Relaxed structures: Cmcm FeAl6(001) on Fm-3m Cu(111)

4 cells of FeAl6(001) on 18 of Cu(111), with [100] along [10-1]; the film is strained by +2.8% and +2.6% in the plane and −2.0% along its normal. The learned potential PET-MAD placed the film on the substrate, for up to three pairs of terminations. DFT then relaxed up to 6 Å on each side of the interface, with the rest of the substrate held and the rest of the film rigid, and the same atoms of each slab alone.

The interface (72 Al, 108 Cu and 12 Fe atoms), relaxed in r2SCAN+rVV10:
192
Lattice="7.5718 0 0 0 13.1148 0 0 0 38.4" pbc="T T F"
Cu 1.262 0.724 7.337
Cu 3.786 0.724 7.337
Cu 6.31 0.724 7.337
Cu 0.001 2.909 7.337
Cu 2.524 2.909 7.337
Cu 5.048 2.909 7.337
Cu 1.262 5.095 7.337
Cu 3.786 5.095 7.337
Cu 6.31 5.095 7.337
Cu 0.001 7.281 7.337
Cu 2.524 7.281 7.337
Cu 5.048 7.281 7.337
Cu 1.262 9.467 7.337
Cu 3.786 9.467 7.337
Cu 6.31 9.467 7.337
Cu 0.001 11.653 7.337
Cu 2.524 11.653 7.337
Cu 5.048 11.653 7.337
Cu 0 1.452 9.365
Cu 2.524 1.452 9.365
Cu 5.048 1.452 9.365
Cu 1.262 3.638 9.365
Cu 3.786 3.638 9.365
Cu 6.31 3.638 9.365
Cu 0 5.823 9.365
Cu 2.524 5.823 9.365
Cu 5.048 5.823 9.365
Cu 1.262 8.009 9.365
Cu 3.786 8.009 9.365
Cu 6.31 8.009 9.365
Cu 0 10.195 9.365
Cu 2.524 10.195 9.365
Cu 5.048 10.195 9.365
Cu 1.262 12.381 9.365
Cu 3.786 12.381 9.365
Cu 6.31 12.381 9.365
Cu 0.005 0.002 11.398
Cu 2.529 0.002 11.398
Cu 5.053 0.002 11.398
Cu 1.267 2.188 11.398
Cu 3.791 2.188 11.398
Cu 6.315 2.188 11.398
Cu 0.005 4.374 11.398
Cu 2.529 4.374 11.398
Cu 5.053 4.374 11.398
Cu 1.267 6.559 11.398
Cu 3.791 6.559 11.398
Cu 6.315 6.559 11.398
Cu 0.005 8.745 11.398
Cu 2.529 8.745 11.398
Cu 5.053 8.745 11.398
Cu 1.267 10.931 11.398
Cu 3.791 10.931 11.398
Cu 6.315 10.931 11.398
Cu 1.265 0.732 13.436
Cu 3.798 0.726 13.428
Cu 6.329 0.718 13.431
Cu 2.49 2.917 13.449
Cu 5.023 2.922 13.448
Cu 1.23 5.103 13.432
Cu 3.744 5.09 13.432
Cu 2.53 7.289 13.436
Cu 5.038 7.275 13.431
Cu 7.569 7.284 13.428
Cu 1.306 9.474 13.449
Cu 6.345 9.479 13.448
Cu 0.051 11.648 13.432
Cu 2.565 11.66 13.432
Cu 7.532 2.92 13.461
Cu 6.277 5.091 13.457
Cu 3.835 9.477 13.461
Cu 5.09 11.649 13.457
Cu 5.12 1.435 15.438
Cu 6.247 7.993 15.44
Cu 2.55 1.439 15.461
Cu 0.013 1.487 15.516
Cu 3.705 3.634 15.513
Cu 1.178 3.662 15.499
Cu 2.426 5.827 15.48
Cu 4.928 5.788 15.474
Cu 7.484 5.834 15.488
Cu 1.245 7.996 15.461
Cu 3.782 8.044 15.515
Cu 0.09 10.192 15.514
Cu 2.618 10.219 15.499
Cu 6.439 12.345 15.474
Cu 1.369 12.384 15.479
Cu 3.883 12.391 15.488
Cu 6.211 3.631 15.59
Cu 5.157 10.19 15.589
Cu 4 2.095 17.438
Cu 7.369 8.652 17.439
Cu 5.333 0.017 17.454
Cu 0.283 0.091 17.495
Cu 1.474 2.217 17.527
Cu 3.513 6.649 17.495
Cu 6.035 6.574 17.455
Cu 2.321 8.774 17.527
Cu 2.731 0.034 17.596
Cu 2.372 4.447 17.576
Cu 7.408 4.457 17.574
Cu 1.065 6.59 17.596
Cu 1.427 11.005 17.575
Cu 3.962 11.016 17.576
Cu 4.848 4.374 17.721
Cu 6.521 10.931 17.72
Cu 6.471 2.217 17.835
Cu 4.896 8.775 17.828
Al 3.268 3.109 19.465
Al 0.664 3.329 19.521
Al 7.225 6.151 19.539
Al 4.594 6.295 19.503
Al 0.528 9.671 19.464
Al 3.133 9.882 19.52
Al 4.143 12.713 19.539
Al 6.774 12.851 19.503
Al 1.713 0.776 19.818
Al 2.081 7.334 19.818
Al 5.742 3.848 20.084
Al 5.624 10.406 20.083
Al 4.294 1.628 21.512
Al 7.06 1.667 21.476
Fe 1.927 2.76 21.522
Al 4.308 8.223 21.48
Al 7.074 8.185 21.506
Fe 1.867 9.318 21.521
Al 3.315 4.921 21.554
Fe 5.745 6.033 21.564
Al 0.48 11.477 21.559
Fe 5.621 12.59 21.564
Al 0.545 4.875 21.702
Al 3.25 11.434 21.697
Al 1.886 0.634 22.619
Al 1.911 7.191 22.619
Al 5.694 3.989 22.81
Al 5.675 10.546 22.809
Al 3.22 2.98 23.639
Al 4.364 6.301 23.645
Al 0.572 9.527 23.643
Al 6.999 12.867 23.64
Al 0.589 2.932 23.659
Al 7.013 6.328 23.663
Al 3.203 9.498 23.653
Al 4.351 12.875 23.669
Al 5.678 2.022 24.443
Al 1.893 5.3 24.443
Al 5.678 8.579 24.443
Al 1.893 11.858 24.443
Fe 5.684 0.013 25.773
Al 0.542 1.101 25.772
Al 3.275 1.128 25.771
Fe 1.898 3.292 25.773
Al 4.327 4.38 25.772
Al 7.061 4.407 25.771
Fe 5.684 6.571 25.773
Al 0.542 7.658 25.772
Al 3.275 7.686 25.771
Fe 1.898 9.849 25.773
Al 4.327 10.937 25.772
Al 7.061 10.964 25.771
Al 5.689 2.006 27.11
Al 1.903 5.285 27.11
Al 5.689 8.563 27.11
Al 1.903 11.842 27.11
Al 0.566 3.032 27.878
Al 3.235 3.037 27.885
Al 4.352 6.31 27.878
Al 7.021 6.316 27.885
Al 0.566 9.589 27.878
Al 3.235 9.595 27.885
Al 4.352 12.868 27.878
Al 7.021 12.874 27.885
Al 1.905 0.791 28.555
Al 5.691 4.07 28.555
Al 1.905 7.348 28.555
Al 5.691 10.627 28.555
Fe 1.899 2.745 29.885
Fe 5.685 6.024 29.885
Fe 1.899 9.303 29.885
Fe 5.685 12.581 29.885
Al 4.311 1.674 30.049
Al 7.054 1.677 30.045
Al 0.525 4.953 30.049
Al 3.269 4.956 30.045
Al 4.311 8.231 30.049
Al 7.054 8.234 30.045
Al 0.525 11.51 30.049
Al 3.269 11.513 30.045
Al 1.898 0.726 31.17
Al 5.684 4.004 31.17
Al 1.898 7.283 31.17
Al 5.684 10.562 31.17

The strained slab of Cmcm FeAl6(001) alone (72 Al and 12 Fe atoms), relaxed in r2SCAN+rVV10:
84
Lattice="7.5718 0 0 0 13.1148 0 0 0 25.6" pbc="T T F"
Al 3.406 2.823 6.892
Al 7.193 6.101 6.891
Al 3.407 9.38 6.891
Al 7.192 12.659 6.892
Al 4.564 0.09 6.961
Al 0.778 3.37 6.961
Al 4.564 6.648 6.961
Al 0.778 9.927 6.961
Al 1.965 0.603 7.554
Al 5.75 3.882 7.554
Al 1.965 7.161 7.554
Al 5.751 10.44 7.554
Al 7.179 1.631 8.85
Al 3.394 4.91 8.85
Al 7.18 8.188 8.85
Al 3.394 11.467 8.85
Fe 1.98 2.756 9.053
Fe 5.766 6.034 9.053
Fe 1.981 9.313 9.053
Fe 5.767 12.592 9.053
Al 4.407 1.668 9.158
Al 0.621 4.948 9.158
Al 4.407 8.226 9.158
Al 0.621 11.505 9.158
Al 1.976 0.7 10.257
Al 5.762 3.979 10.257
Al 1.976 7.258 10.258
Al 5.762 10.536 10.257
Al 0.608 2.94 11.143
Al 3.234 3.099 11.136
Al 4.394 6.218 11.143
Al 7.02 6.378 11.136
Al 0.608 9.497 11.143
Al 3.234 9.657 11.136
Al 4.394 12.776 11.143
Al 7.02 12.935 11.136
Al 5.68 2.051 11.942
Al 1.894 5.33 11.942
Al 5.68 8.609 11.942
Al 1.894 11.887 11.942
Fe 5.686 0.043 13.273
Al 0.543 1.131 13.272
Al 3.277 1.158 13.271
Fe 1.9 3.322 13.273
Al 4.329 4.409 13.272
Al 7.063 4.437 13.271
Fe 5.686 6.6 13.273
Al 0.543 7.688 13.272
Al 3.277 7.715 13.271
Fe 1.9 9.879 13.273
Al 4.329 10.967 13.272
Al 7.063 10.994 13.271
Al 5.691 2.035 14.609
Al 1.905 5.314 14.609
Al 5.691 8.593 14.609
Al 1.905 11.872 14.609
Al 0.568 3.061 15.377
Al 3.237 3.067 15.384
Al 4.354 6.34 15.377
Al 7.023 6.346 15.384
Al 0.568 9.619 15.377
Al 3.237 9.625 15.384
Al 4.354 12.897 15.377
Al 7.023 12.903 15.384
Al 1.906 0.821 16.055
Al 5.692 4.099 16.055
Al 1.906 7.378 16.055
Al 5.692 10.657 16.055
Fe 1.901 2.775 17.385
Fe 5.687 6.054 17.385
Fe 1.901 9.332 17.385
Fe 5.687 12.611 17.385
Al 4.313 1.704 17.549
Al 7.056 1.707 17.545
Al 0.527 4.982 17.549
Al 3.27 4.985 17.545
Al 4.313 8.261 17.549
Al 7.056 8.264 17.545
Al 0.527 11.54 17.549
Al 3.27 11.543 17.545
Al 1.9 0.755 18.67
Al 5.686 4.034 18.67
Al 1.9 7.313 18.67
Al 5.686 10.591 18.67

The interface (72 Al, 108 Cu and 12 Fe atoms), relaxed in r2SCAN+rVV10:
192
Lattice="7.5718 0 0 0 13.1148 0 0 0 35.84" pbc="T T F"
Cu 1.262 0.724 6.521
Cu 3.786 0.724 6.521
Cu 6.31 0.724 6.521
Cu 0.001 2.909 6.521
Cu 2.524 2.909 6.521
Cu 5.048 2.909 6.521
Cu 1.262 5.095 6.521
Cu 3.786 5.095 6.521
Cu 6.31 5.095 6.521
Cu 0.001 7.281 6.521
Cu 2.524 7.281 6.521
Cu 5.048 7.281 6.521
Cu 1.262 9.467 6.521
Cu 3.786 9.467 6.521
Cu 6.31 9.467 6.521
Cu 0.001 11.653 6.521
Cu 2.524 11.653 6.521
Cu 5.048 11.653 6.521
Cu 0 1.452 8.549
Cu 2.524 1.452 8.549
Cu 5.048 1.452 8.549
Cu 1.262 3.638 8.549
Cu 3.786 3.638 8.549
Cu 6.31 3.638 8.549
Cu 0 5.823 8.549
Cu 2.524 5.823 8.549
Cu 5.048 5.823 8.549
Cu 1.262 8.009 8.549
Cu 3.786 8.009 8.549
Cu 6.31 8.009 8.549
Cu 0 10.195 8.549
Cu 2.524 10.195 8.549
Cu 5.048 10.195 8.549
Cu 1.262 12.381 8.549
Cu 3.786 12.381 8.549
Cu 6.31 12.381 8.549
Cu 0.005 0.002 10.581
Cu 2.529 0.002 10.581
Cu 5.053 0.002 10.581
Cu 1.267 2.188 10.581
Cu 3.791 2.188 10.581
Cu 6.315 2.188 10.581
Cu 0.005 4.374 10.581
Cu 2.529 4.374 10.581
Cu 5.053 4.374 10.581
Cu 1.267 6.559 10.581
Cu 3.791 6.559 10.581
Cu 6.315 6.559 10.581
Cu 0.005 8.745 10.581
Cu 2.529 8.745 10.581
Cu 5.053 8.745 10.581
Cu 1.267 10.931 10.581
Cu 3.791 10.931 10.581
Cu 6.315 10.931 10.581
Cu 1.281 0.727 12.629
Cu 3.778 0.723 12.612
Cu 6.322 0.714 12.624
Cu 0.049 2.907 12.632
Cu 2.565 2.915 12.65
Cu 5.094 2.899 12.627
Cu 1.293 5.094 12.626
Cu 3.828 5.075 12.606
Cu 6.355 5.081 12.613
Cu 2.539 7.281 12.613
Cu 5.037 7.284 12.629
Cu 7.568 7.272 12.625
Cu 1.224 9.456 12.627
Cu 3.754 9.472 12.65
Cu 6.269 9.465 12.632
Cu 2.49 11.632 12.605
Cu 7.535 11.639 12.613
Cu 5.025 11.652 12.627
Cu 5.013 1.405 14.636
Cu 2.654 5.798 14.62
Cu 5.156 5.816 14.622
Cu 1.302 7.963 14.639
Cu 1.161 12.374 14.62
Cu 3.662 12.355 14.619
Cu 7.567 1.441 14.674
Cu 2.533 1.495 14.72
Cu 3.921 3.602 14.704
Cu 6.42 3.629 14.683
Cu 1.35 3.663 14.717
Cu 0.076 5.804 14.694
Cu 6.321 7.999 14.675
Cu 3.784 8.051 14.719
Cu 2.396 10.16 14.702
Cu 4.966 10.22 14.718
Cu 7.469 10.186 14.682
Cu 6.24 12.361 14.694
Cu 2.25 0.037 16.64
Cu 6.104 2.158 16.646
Cu 4.061 6.593 16.641
Cu 0.206 8.718 16.649
Cu 4.791 13.054 16.649
Cu 2.786 4.378 16.706
Cu 5.293 4.473 16.718
Cu 1.521 6.497 16.65
Cu 3.528 10.936 16.706
Cu 1.022 11.032 16.715
Cu 7.301 0.032 16.823
Cu 1.117 2.213 16.769
Cu 6.584 6.59 16.822
Cu 5.194 8.77 16.771
Cu 0.187 4.425 16.888
Cu 6.127 10.982 16.89
Cu 3.649 2.118 17.063
Cu 2.662 8.677 17.05
Al 3.019 5.912 18.703
Al 3.287 12.47 18.702
Al 1.026 0.787 18.786
Al 5.476 0.86 18.762
Al 6.994 2.852 18.751
Al 1.811 3.629 18.777
Al 4.516 3.739 18.846
Al 5.283 7.34 18.783
Al 0.838 7.421 18.764
Al 6.886 9.406 18.756
Al 4.502 10.191 18.781
Al 1.796 10.29 18.84
Al 6.889 5.304 19.282
Al 7 11.859 19.283
Al 3.228 1.708 19.901
Al 3.087 8.265 19.901
Fe 6.987 0.647 20.846
Fe 6.894 7.206 20.846
Fe 3.124 3.982 20.923
Fe 3.185 10.538 20.922
Al 1.675 6.093 21.002
Al 4.52 6.089 21.002
Al 4.64 12.643 20.991
Al 1.793 12.65 21.01
Al 0.808 2.782 21.1
Al 5.574 2.8 21.114
Al 5.503 9.342 21.111
Al 0.737 9.358 21.105
Al 6.917 5.136 22.121
Al 6.972 11.694 22.123
Al 3.171 2.042 22.47
Al 3.146 8.598 22.47
Al 0.687 0.907 23.082
Al 5.639 0.882 23.088
Al 1.811 4.293 23.087
Al 4.479 4.313 23.088
Al 5.616 7.436 23.085
Al 0.664 7.467 23.085
Al 1.826 10.848 23.088
Al 4.493 10.875 23.086
Al 6.928 3.245 23.903
Al 3.143 6.524 23.903
Al 6.928 9.802 23.903
Al 3.143 13.081 23.903
Fe 6.931 1.232 25.185
Al 1.776 2.326 25.226
Al 4.514 2.33 25.182
Fe 3.145 4.511 25.185
Al 0.728 5.609 25.182
Al 5.562 5.605 25.226
Fe 6.931 7.79 25.185
Al 1.776 8.883 25.226
Al 4.514 8.888 25.182
Fe 3.145 11.069 25.185
Al 0.728 12.166 25.182
Al 5.562 12.162 25.226
Al 6.93 3.245 26.62
Al 3.145 6.524 26.62
Al 6.93 9.802 26.62
Al 3.145 13.081 26.62
Al 0.658 0.891 27.28
Al 5.614 0.923 27.284
Al 1.828 4.202 27.284
Al 4.444 4.17 27.28
Al 0.658 7.448 27.28
Al 5.614 7.48 27.284
Al 4.444 10.727 27.28
Al 1.828 10.759 27.284
Al 3.137 1.861 28.476
Al 6.923 5.14 28.476
Al 3.137 8.419 28.476
Al 6.923 11.697 28.476
Fe 6.929 0.789 29.239
Fe 3.143 4.068 29.239
Fe 6.929 7.346 29.239
Fe 3.143 10.625 29.239
Al 0.801 2.816 29.418
Al 5.481 2.82 29.429
Al 1.695 6.099 29.429
Al 4.587 6.095 29.418
Al 0.801 9.374 29.418
Al 5.481 9.377 29.429
Al 1.695 12.656 29.429
Al 4.587 12.653 29.418

The strained slab of Cmcm FeAl6(001) alone (72 Al and 12 Fe atoms), relaxed in r2SCAN+rVV10:
84
Lattice="7.5718 0 0 0 13.1148 0 0 0 25.6" pbc="T T F"
Al 6.935 2.919 7.288
Al 3.149 6.198 7.288
Al 6.935 9.476 7.288
Al 3.149 12.756 7.287
Al 0.768 0.787 7.735
Al 5.536 0.781 7.729
Al 1.75 4.06 7.729
Al 4.554 4.066 7.735
Al 0.768 7.345 7.735
Al 5.536 7.338 7.729
Al 1.75 10.618 7.729
Al 4.554 10.624 7.735
Al 3.154 1.892 8.577
Al 6.94 5.171 8.578
Al 3.154 8.45 8.577
Al 6.94 11.728 8.578
Fe 6.936 0.645 9.906
Al 0.756 2.787 9.925
Al 5.546 2.79 9.933
Fe 3.15 3.924 9.906
Al 1.76 6.069 9.933
Al 4.542 6.066 9.925
Fe 6.936 7.202 9.906
Al 0.756 9.345 9.925
Al 5.546 9.348 9.933
Fe 3.15 10.481 9.906
Al 1.76 12.626 9.933
Al 4.542 12.623 9.925
Al 3.155 1.921 11.239
Al 6.941 5.2 11.24
Al 3.155 8.478 11.239
Al 6.941 11.757 11.239
Al 0.683 0.948 12.019
Al 5.612 0.922 12.021
Al 1.826 4.201 12.021
Al 4.469 4.227 12.019
Al 0.683 7.506 12.019
Al 5.612 7.48 12.021
Al 1.826 10.758 12.021
Al 4.469 10.784 12.019
Al 6.923 3.226 12.832
Al 3.137 6.505 12.832
Al 6.923 9.783 12.832
Al 3.137 13.062 12.832
Fe 6.926 1.213 14.114
Al 4.509 2.311 14.111
Fe 3.14 4.492 14.114
Al 0.723 5.59 14.111
Fe 6.926 7.771 14.114
Al 4.509 8.869 14.111
Fe 3.14 11.049 14.114
Al 0.723 12.147 14.111
Al 1.771 2.307 14.155
Al 5.557 5.586 14.155
Al 1.771 8.864 14.155
Al 5.557 12.143 14.155
Al 6.925 3.226 15.549
Al 3.139 6.505 15.549
Al 6.925 9.783 15.549
Al 3.139 13.062 15.549
Al 0.653 0.872 16.209
Al 5.609 0.904 16.213
Al 1.823 4.183 16.213
Al 4.439 4.151 16.209
Al 0.653 7.429 16.209
Al 5.609 7.461 16.213
Al 1.823 10.74 16.213
Al 4.439 10.708 16.209
Al 3.132 1.842 17.405
Al 6.918 5.121 17.405
Al 3.132 8.4 17.405
Al 6.918 11.678 17.405
Fe 6.924 0.77 18.168
Fe 3.138 4.049 18.168
Fe 6.924 7.327 18.168
Fe 3.138 10.606 18.168
Al 0.796 2.797 18.347
Al 4.582 6.076 18.347
Al 0.796 9.355 18.347
Al 4.582 12.633 18.347
Al 5.476 2.801 18.358
Al 1.69 6.079 18.358
Al 5.476 9.358 18.358
Al 1.69 12.637 18.358

The interface (72 Al, 108 Cu and 12 Fe atoms), relaxed in r2SCAN+rVV10:
192
Lattice="7.5718 0 0 0 13.1148 0 0 0 38.4" pbc="T T F"
Cu 1.262 0.724 7.58
Cu 3.786 0.724 7.58
Cu 6.31 0.724 7.58
Cu 0.001 2.909 7.58
Cu 2.524 2.909 7.58
Cu 5.048 2.909 7.58
Cu 1.262 5.095 7.58
Cu 3.786 5.095 7.58
Cu 6.31 5.095 7.58
Cu 0.001 7.281 7.58
Cu 2.524 7.281 7.58
Cu 5.048 7.281 7.58
Cu 1.262 9.467 7.58
Cu 3.786 9.467 7.58
Cu 6.31 9.467 7.58
Cu 0.001 11.653 7.58
Cu 2.524 11.653 7.58
Cu 5.048 11.653 7.58
Cu 0 1.452 9.607
Cu 2.524 1.452 9.607
Cu 5.048 1.452 9.607
Cu 1.262 3.638 9.607
Cu 3.786 3.638 9.607
Cu 6.31 3.638 9.607
Cu 0 5.823 9.607
Cu 2.524 5.823 9.607
Cu 5.048 5.823 9.607
Cu 1.262 8.009 9.607
Cu 3.786 8.009 9.607
Cu 6.31 8.009 9.607
Cu 0 10.195 9.607
Cu 2.524 10.195 9.607
Cu 5.048 10.195 9.607
Cu 1.262 12.381 9.607
Cu 3.786 12.381 9.607
Cu 6.31 12.381 9.607
Cu 0.005 0.002 11.64
Cu 2.529 0.002 11.64
Cu 5.053 0.002 11.64
Cu 1.267 2.188 11.64
Cu 3.791 2.188 11.64
Cu 6.315 2.188 11.64
Cu 0.005 4.374 11.64
Cu 2.529 4.374 11.64
Cu 5.053 4.374 11.64
Cu 1.267 6.559 11.64
Cu 3.791 6.559 11.64
Cu 6.315 6.559 11.64
Cu 0.005 8.745 11.64
Cu 2.529 8.745 11.64
Cu 5.053 8.745 11.64
Cu 1.267 10.931 11.64
Cu 3.791 10.931 11.64
Cu 6.315 10.931 11.64
Cu 3.762 0.704 13.642
Cu 1.277 0.728 13.677
Cu 6.325 0.731 13.668
Cu 0.037 2.916 13.688
Cu 2.561 2.926 13.702
Cu 5.077 2.924 13.671
Cu 1.28 5.108 13.691
Cu 3.812 5.085 13.707
Cu 6.323 5.12 13.681
Cu 2.543 7.274 13.655
Cu 5.019 7.283 13.693
Cu 7.549 7.295 13.668
Cu 1.228 9.483 13.678
Cu 3.748 9.479 13.733
Cu 6.264 9.472 13.69
Cu 2.493 11.638 13.696
Cu 5.027 11.655 13.707
Cu 7.54 11.674 13.673
Cu 4.969 1.399 15.588
Cu 1.317 7.961 15.609
Cu 0.052 1.429 15.715
Cu 2.531 1.487 15.735
Cu 6.386 3.688 15.694
Cu 0.037 5.848 15.737
Cu 2.595 5.808 15.728
Cu 6.224 7.995 15.712
Cu 7.468 10.249 15.696
Cu 3.69 12.341 15.72
Cu 1.17 12.36 15.732
Cu 1.335 3.65 15.755
Cu 3.902 3.615 15.817
Cu 5.097 5.814 15.789
Cu 3.761 8.04 15.807
Cu 2.388 10.166 15.833
Cu 4.969 10.197 15.813
Cu 6.251 12.414 15.772
Cu 6.137 2.11 17.437
Cu 0.099 8.667 17.434
Cu 4.844 0.049 17.72
Cu 2.273 0.078 17.668
Cu 1.371 6.582 17.732
Cu 2.696 4.395 17.801
Cu 0.192 4.455 17.823
Cu 3.943 6.626 17.794
Cu 3.577 10.905 17.841
Cu 1.203 2.218 17.871
Cu 6.478 6.594 17.888
Cu 6.071 11.074 17.882
Cu 7.358 0.067 18
Cu 3.755 2.228 18.002
Cu 5.255 4.435 17.988
Cu 2.466 8.745 18.044
Cu 5.031 8.778 18.028
Cu 1.027 11.012 17.955
Al 6.782 2.925 19.411
Al 7.036 9.529 19.378
Al 3.412 12.572 19.564
Al 2.629 5.962 19.671
Al 1.719 3.511 20.009
Al 5.361 6.91 20.02
Al 1.011 0.641 20.133
Al 5.77 0.588 20.161
Al 1.946 10.315 20.192
Al 4.708 10.357 20.181
Al 0.61 7.423 20.291
Al 4.438 3.971 20.358
Fe 7.117 5.117 20.356
Fe 3.321 8.225 20.413
Fe 7.176 11.66 20.395
Fe 3.32 1.669 20.457
Al 7.14 3.202 21.898
Al 7.19 9.736 21.879
Al 3.43 6.493 22.032
Al 3.359 13.065 22.061
Al 1.993 2.135 22.439
Al 4.722 2.128 22.418
Al 0.963 5.395 22.356
Al 5.838 5.411 22.428
Al 2.035 8.666 22.449
Al 4.746 8.679 22.397
Al 0.927 11.95 22.413
Al 5.807 11.938 22.41
Al 7.15 1.068 23.274
Al 3.381 4.336 23.285
Al 7.177 7.632 23.288
Al 3.379 10.888 23.278
Al 2.009 0.127 24.589
Al 4.743 0.154 24.588
Fe 3.366 2.318 24.59
Al 0.957 3.433 24.588
Al 5.795 3.406 24.589
Fe 7.152 5.597 24.59
Al 2.009 6.685 24.589
Al 4.743 6.712 24.588
Fe 3.366 8.876 24.59
Al 0.957 9.99 24.588
Al 5.795 9.963 24.589
Fe 7.152 12.154 24.59
Al 7.148 1.051 25.914
Al 3.362 4.33 25.914
Al 7.148 7.609 25.914
Al 3.362 10.887 25.914
Al 2.053 2.016 26.694
Al 4.672 2.007 26.701
Al 0.886 5.285 26.701
Al 5.838 5.294 26.694
Al 2.053 8.573 26.694
Al 4.672 8.564 26.701
Al 0.886 11.843 26.701
Al 5.838 11.852 26.694
Al 7.144 2.974 27.608
Al 3.358 6.253 27.608
Al 7.144 9.531 27.608
Al 3.358 12.81 27.608
Al 5.764 0.645 28.819
Al 0.937 0.657 28.779
Fe 3.356 1.756 28.79
Al 1.978 3.924 28.819
Al 4.723 3.936 28.779
Fe 7.142 5.035 28.79
Al 0.937 7.215 28.779
Al 5.764 7.203 28.819
Fe 3.356 8.314 28.79
Al 1.978 10.481 28.819
Al 4.723 10.493 28.779
Fe 7.142 11.592 28.79
Al 7.141 2.932 30.334
Al 3.356 6.211 30.334
Al 7.141 9.489 30.334
Al 3.356 12.768 30.334
Al 2.02 2.055 30.915
Al 4.656 2.13 30.895
Al 5.806 5.334 30.915
Al 0.87 5.409 30.895
Al 2.02 8.612 30.915
Al 4.656 8.687 30.895
Al 5.806 11.891 30.915
Al 0.87 11.966 30.895

The strained slab of Cmcm FeAl6(001) alone (72 Al and 12 Fe atoms), relaxed in r2SCAN+rVV10:
84
Lattice="7.5718 0 0 0 13.1148 0 0 0 25.6" pbc="T T F"
Al 7.076 3.064 6.887
Al 3.291 6.344 6.886
Al 7.075 9.622 6.889
Al 3.291 12.9 6.89
Al 0.881 0.727 8.003
Al 5.705 0.723 7.999
Al 1.919 4.002 7.998
Al 4.667 4.006 8.002
Al 0.881 7.284 8.002
Al 5.705 7.28 7.999
Al 1.919 10.558 7.999
Al 4.667 10.563 8.004
Fe 3.295 1.808 8.197
Fe 7.081 5.087 8.197
Fe 3.295 8.365 8.197
Fe 7.081 11.644 8.198
Al 7.082 3.127 9.52
Al 3.296 6.405 9.518
Al 7.082 9.685 9.522
Al 3.296 12.965 9.523
Al 1.967 2.103 10.204
Al 4.626 2.103 10.2
Al 0.84 5.38 10.2
Al 5.753 5.38 10.204
Al 1.967 8.658 10.204
Al 4.626 8.658 10.2
Al 0.84 11.938 10.2
Al 5.753 11.938 10.204
Al 7.086 1.086 11.002
Al 3.3 4.365 11.003
Al 7.086 7.643 11.002
Al 3.3 10.921 11.001
Al 1.937 0.16 12.337
Al 4.671 0.187 12.336
Fe 3.294 2.351 12.338
Al 5.723 3.438 12.337
Al 0.885 3.466 12.336
Fe 7.08 5.629 12.338
Al 1.937 6.717 12.337
Al 4.671 6.744 12.336
Fe 3.294 8.908 12.338
Al 0.885 10.023 12.336
Al 5.723 9.996 12.337
Fe 7.08 12.187 12.338
Al 7.076 1.084 13.662
Al 3.29 4.362 13.662
Al 7.076 7.641 13.662
Al 3.29 10.92 13.662
Al 1.981 2.048 14.442
Al 4.6 2.039 14.448
Al 0.814 5.318 14.448
Al 5.766 5.327 14.442
Al 1.981 8.605 14.442
Al 4.6 8.596 14.448
Al 0.814 11.875 14.448
Al 5.766 11.884 14.442
Al 7.072 3.006 15.355
Al 3.286 6.285 15.355
Al 7.072 9.564 15.355
Al 3.286 12.843 15.355
Al 0.865 0.69 16.526
Fe 3.284 1.789 16.538
Al 4.651 3.968 16.526
Fe 7.07 5.067 16.538
Al 0.865 7.247 16.526
Fe 3.284 8.346 16.538
Al 4.651 10.526 16.526
Fe 7.07 11.625 16.538
Al 5.692 0.678 16.567
Al 1.906 3.956 16.567
Al 5.692 7.235 16.567
Al 1.906 10.514 16.567
Al 7.069 2.964 18.082
Al 3.284 6.243 18.082
Al 7.069 9.522 18.082
Al 3.284 12.8 18.082
Al 4.584 2.162 18.642
Al 0.798 5.441 18.642
Al 4.584 8.72 18.642
Al 0.798 11.998 18.642
Al 1.949 2.087 18.663
Al 5.734 5.366 18.663
Al 1.949 8.645 18.663
Al 5.734 11.923 18.663
